Relaxed surfaces of Sr3Cu2Ga3 (C2/m)

Miller indices refer to the conventional cell with roughly a = 17.6 Å, b = 4.2 Å, c = 5.5 Å, beta = 99.4°. A slab's termination, or an adsorbate's site, needn't be the most stable one. Unless it was free, the lattice is the bulk crystal's, which may come from another functional.

A (001) slab (4 Cu, 6 Ga and 6 Sr atoms), relaxed in RPBE with the first 8 atoms held:
16
Lattice="4.2455 0 0 2.1227 8.9882 0 0 0 24.7549" pbc="T T F"
Cu 4.245 4.909 10.411
Ga 2.123 3.591 10.451
Sr 4.245 0.957 10.903
Cu 2.123 5.993 11.394
Ga 4.245 7.311 11.354
Sr 4.245 4.107 13.36
Ga 2.123 1.436 13.733
Sr 2.123 7.753 14.106
Sr 4.246 2.944 7.718
Ga 2.125 0.485 8.436
Sr 2.124 6.857 8.45
Ga 2.124 4.642 16.04
Cu 4.247 5.82 16.261
Sr 4.248 1.959 16.539
Ga 4.248 8.323 16.775
Cu 2.125 7.068 16.984

A (001) slab (4 Cu, 6 Ga and 6 Sr atoms), relaxed in RPBE with the first 9 atoms held:
16
Lattice="4.2455 0 0 2.1227 8.9882 0 0 0 24.7549" pbc="T T F"
Sr 4.246 2.944 6.468
Ga 2.125 0.485 7.186
Sr 2.124 6.857 7.2
Ga 2.123 3.591 9.201
Cu 4.245 4.909 9.161
Sr 4.245 0.957 9.653
Cu 2.123 5.993 10.144
Ga 4.245 7.311 10.104
Sr 4.245 4.107 12.11
Ga 2.12 1.415 12.819
Sr 2.122 7.752 12.827
Ga 2.123 4.754 14.779
Cu 4.246 5.954 14.98
Sr 4.247 2.095 15.438
Ga 4.247 8.491 15.412
Cu 2.124 7.224 15.721

A (001) slab (4 Cu, 6 Ga and 6 Sr atoms), relaxed in RPBE with the first 10 atoms held:
16
Lattice="4.2455 0 0 2.1227 8.9882 0 0 0 24.7549" pbc="T T F"
Cu 2.125 7.068 6.521
Ga 4.248 8.323 6.73
Sr 4.248 1.959 6.966
Cu 4.247 5.82 7.244
Ga 2.124 4.642 7.465
Sr 2.123 7.753 9.399
Ga 2.123 1.436 9.772
Sr 4.245 4.107 10.144
Cu 2.123 5.993 12.11
Ga 4.245 7.311 12.15
Sr 4.247 0.984 12.35
Ga 2.121 3.581 13.207
Cu 4.244 4.903 13.191
Ga 2.125 0.424 14.815
Sr 2.123 6.857 15.032
Sr 4.246 2.784 15.755

A (001) slab with H added as an adsorbate (8 Cu, 12 Ga, 1 H and 12 Sr atoms), relaxed in RPBE with the first 20 atoms held:
33
Lattice="8.491 0 0 2.1227 8.9882 0 0 0 24.7549" pbc="T T F"
Cu 2.125 7.068 6.521
Cu 6.371 7.068 6.521
Ga 4.248 8.323 6.73
Ga 8.493 8.323 6.73
Sr 4.248 1.959 6.966
Sr 8.494 1.959 6.966
Cu 4.247 5.82 7.244
Cu 8.493 5.82 7.244
Ga 2.124 4.642 7.465
Ga 6.37 4.642 7.465
Sr 2.123 7.753 9.399
Sr 6.368 7.753 9.399
Ga 2.123 1.436 9.772
Ga 6.368 1.436 9.772
Sr 4.245 4.107 10.144
Sr 8.491 4.107 10.144
Cu 2.123 5.993 12.11
Cu 6.368 5.993 12.11
Ga 4.245 7.311 12.15
Ga 8.491 7.311 12.15
Sr 4.262 1.003 12.4
Sr 8.484 0.955 12.418
Ga 6.398 3.56 13.147
Cu 4.237 4.871 13.06
Ga 2.101 3.529 13.171
Cu 8.501 4.941 13.249
Ga 2.225 0.755 14.95
Ga 6.265 0.586 14.983
Sr 6.228 6.902 15.096
Sr 2.246 6.956 15.109
Sr 8.463 2.904 15.801
Sr 4.26 3.252 15.809
H 4.223 5.78 16.192

A (001) slab with H added as an adsorbate (8 Cu, 12 Ga, 1 H and 12 Sr atoms), relaxed in RPBE with the first 20 atoms held:
33
Lattice="8.491 0 0 2.1227 8.9882 0 0 0 24.7549" pbc="T T F"
Cu 2.125 7.068 6.521
Cu 6.371 7.068 6.521
Ga 4.248 8.323 6.73
Ga 8.493 8.323 6.73
Sr 4.248 1.959 6.966
Sr 8.494 1.959 6.966
Cu 4.247 5.82 7.244
Cu 8.493 5.82 7.244
Ga 2.124 4.642 7.465
Ga 6.37 4.642 7.465
Sr 2.123 7.753 9.399
Sr 6.368 7.753 9.399
Ga 2.123 1.436 9.772
Ga 6.368 1.436 9.772
Sr 4.245 4.107 10.144
Sr 8.491 4.107 10.144
Cu 2.123 5.993 12.11
Cu 6.368 5.993 12.11
Ga 4.245 7.311 12.15
Ga 8.491 7.311 12.15
Sr 4.253 0.976 12.375
Sr 8.487 0.953 12.353
Ga 2.116 3.501 13.047
Ga 6.377 3.518 13.044
Cu 8.494 4.893 13.191
Cu 4.241 4.932 13.376
Ga 6.359 0.515 14.881
Ga 2.127 0.558 14.858
Sr 2.159 6.889 15.025
Sr 6.323 6.887 15.024
H 4.244 5.388 15.105
Sr 8.486 2.868 15.747
Sr 4.249 2.916 15.767

A (001) slab with H added as an adsorbate (8 Cu, 12 Ga, 1 H and 12 Sr atoms), relaxed in RPBE with the first 20 atoms held:
33
Lattice="8.491 0 0 2.1227 8.9882 0 0 0 24.7549" pbc="T T F"
Cu 2.125 7.068 6.521
Cu 6.371 7.068 6.521
Ga 4.248 8.323 6.73
Ga 8.493 8.323 6.73
Sr 4.248 1.959 6.966
Sr 8.494 1.959 6.966
Cu 4.247 5.82 7.244
Cu 8.493 5.82 7.244
Ga 2.124 4.642 7.465
Ga 6.37 4.642 7.465
Sr 2.123 7.753 9.399
Sr 6.368 7.753 9.399
Ga 2.123 1.436 9.772
Ga 6.368 1.436 9.772
Sr 4.245 4.107 10.144
Sr 8.491 4.107 10.144
Cu 2.123 5.993 12.11
Cu 6.368 5.993 12.11
Ga 4.245 7.311 12.15
Ga 8.491 7.311 12.15
Sr 4.226 0.956 12.389
Sr 8.513 0.975 12.423
Ga 6.361 3.529 12.952
Cu 4.254 4.907 13.183
Cu 8.489 4.872 13.176
Ga 2.138 3.591 13.335
Ga 6.271 0.278 14.85
Ga 2.228 0.409 14.963
Sr 2.139 6.876 15.022
Sr 6.378 6.587 15.184
Sr 8.341 2.845 15.767
Sr 4.411 2.906 15.767
H 6.398 4.276 16.559

A (001) slab (8 Cu, 12 Ga and 12 Sr atoms), relaxed in RPBE with the first 20 atoms held:
32
Lattice="8.491 0 0 2.1227 8.9882 0 0 0 24.7549" pbc="T T F"
Cu 2.125 7.068 6.521
Cu 6.371 7.068 6.521
Ga 4.248 8.323 6.73
Ga 8.493 8.323 6.73
Sr 4.248 1.959 6.966
Sr 8.494 1.959 6.966
Cu 4.247 5.82 7.244
Cu 8.493 5.82 7.244
Ga 2.124 4.642 7.465
Ga 6.37 4.642 7.465
Sr 2.123 7.753 9.399
Sr 6.368 7.753 9.399
Ga 2.123 1.436 9.772
Ga 6.368 1.436 9.772
Sr 4.245 4.107 10.144
Sr 8.491 4.107 10.144
Cu 2.123 5.993 12.11
Cu 6.368 5.993 12.11
Ga 4.245 7.311 12.15
Ga 8.491 7.311 12.15
Sr 4.245 0.991 12.366
Sr 8.493 0.987 12.373
Ga 2.124 3.566 13.191
Ga 6.369 3.554 13.222
Cu 4.247 4.904 13.211
Cu 8.486 4.9 13.214
Ga 2.13 0.474 14.859
Ga 6.349 0.471 14.855
Sr 2.117 6.895 15.047
Sr 6.362 6.881 15.042
Sr 4.238 2.831 15.801
Sr 8.49 2.818 15.806

A (001) slab with OH added as an adsorbate (8 Cu, 12 Ga, 1 H, 1 O and 12 Sr atoms), relaxed in RPBE with the first 20 atoms held:
34
Lattice="8.491 0 0 2.1227 8.9882 0 0 0 24.7549" pbc="T T F"
Cu 2.125 7.068 6.521
Cu 6.371 7.068 6.521
Ga 4.248 8.323 6.73
Ga 8.493 8.323 6.73
Sr 4.248 1.959 6.966
Sr 8.494 1.959 6.966
Cu 4.247 5.82 7.244
Cu 8.493 5.82 7.244
Ga 2.124 4.642 7.465
Ga 6.37 4.642 7.465
Sr 2.123 7.753 9.399
Sr 6.368 7.753 9.399
Ga 2.123 1.436 9.772
Ga 6.368 1.436 9.772
Sr 4.245 4.107 10.144
Sr 8.491 4.107 10.144
Cu 2.123 5.993 12.11
Cu 6.368 5.993 12.11
Ga 4.245 7.311 12.15
Ga 8.491 7.311 12.15
Sr 4.267 0.975 12.433
Sr 8.469 0.952 12.402
Ga 2.117 3.521 12.945
Cu 4.24 4.879 13.168
Cu 8.499 4.902 13.169
Ga 6.379 3.586 13.299
Ga 2.024 0.296 14.874
Ga 6.467 0.44 14.992
Sr 6.386 6.898 15.019
Sr 2.125 6.581 15.199
Sr 4.09 2.892 15.789
Sr 8.654 2.953 15.789
O 2.151 4.353 16.648
H 2.157 4.538 17.604
